Relaxed crystal structures

AuAl (Pnma), relaxed in r2SCAN+rVV10:
{"group": "Pnma", "cell": {"a": 6.183, "b": 3.541, "c": 6.237}, "sites": [["Au", "4c", 0.0083, 0.25, 0.187], ["Al", "4c", 0.1765, 0.25, 0.5731]]}

CaAuAl (Pnma), relaxed in r2SCAN+rVV10:
{"group": "Pnma", "cell": {"a": 7.252, "b": 4.495, "c": 7.73}, "sites": [["Ca", "4c", 0.0166, 0.25, 0.6801], ["Al", "4c", 0.1507, 0.25, 0.0658], ["Au", "4c", 0.2901, 0.25, 0.3831]]}

HfAuAl (P63/mmc), relaxed in r2SCAN+rVV10:
{"group": "P6_3/mmc", "cell": {"a": 4.415, "c": 6.307}, "sites": [["Hf", "2a", 0, 0, 0], ["Al", "2c", "1/3", "2/3", 0.25], ["Au", "2d", "1/3", "2/3", 0.75]]}

NbAuAl (P63/mmc), relaxed in r2SCAN+rVV10:
{"group": "P6_3/mmc", "cell": {"a": 4.427, "c": 5.856}, "sites": [["Nb", "2a", 0, 0, 0], ["Al", "2c", "1/3", "2/3", 0.25], ["Au", "2d", "1/3", "2/3", 0.75]]}

CaAu2Al (P63/mmc), relaxed in PBE:
{"group": "P6_3/mmc", "cell": {"a": 4.508, "c": 9.625}, "sites": [["Al", "2a", 0, 0, 0], ["Ca", "2c", "1/3", "2/3", 0.25], ["Au", "4f", "1/3", "2/3", 0.575]]}

SrAu2Al (P63/mmc), relaxed in r2SCAN+rVV10:
{"group": "P6_3/mmc", "cell": {"a": 4.474, "c": 10.722}, "sites": [["Al", "2a", 0, 0, 0], ["Sr", "2c", "1/3", "2/3", 0.25], ["Au", "4f", "1/3", "2/3", 0.5563]]}

NaAu2Al (P63/mmc), relaxed in r2SCAN+rVV10:
{"group": "P6_3/mmc", "cell": {"a": 4.408, "c": 8.924}, "sites": [["Al", "2a", 0, 0, 0], ["Na", "2c", "1/3", "2/3", 0.25], ["Au", "4f", "1/3", "2/3", 0.5821]]}

CaAu2Al (P63/mmc), relaxed in r2SCAN+rVV10:
{"group": "P6_3/mmc", "cell": {"a": 4.457, "c": 9.469}, "sites": [["Al", "2a", 0, 0, 0], ["Ca", "2c", "1/3", "2/3", 0.25], ["Au", "4f", "1/3", "2/3", 0.5749]]}

YAu2Al (P63/mmc), relaxed in PBE:
{"group": "P6_3/mmc", "cell": {"a": 4.536, "c": 9.175}, "sites": [["Al", "2a", 0, 0, 0], ["Y", "2c", "1/3", "2/3", 0.25], ["Au", "4f", "1/3", "2/3", 0.5839]]}

SrAu2Al2 (P4/nmm), relaxed in r2SCAN+rVV10:
{"group": "P4/nmm", "origin": 2, "cell": {"a": 4.473, "c": 10.479}, "sites": [["Sr", "2c", 0.25, 0.25, 0.2509], ["Al", "2a", 0.75, 0.25, 0], ["Au", "2b", 0.75, 0.25, 0.5], ["Au", "2c", 0.25, 0.25, 0.8709], ["Al", "2c", 0.25, 0.25, 0.6256]]}
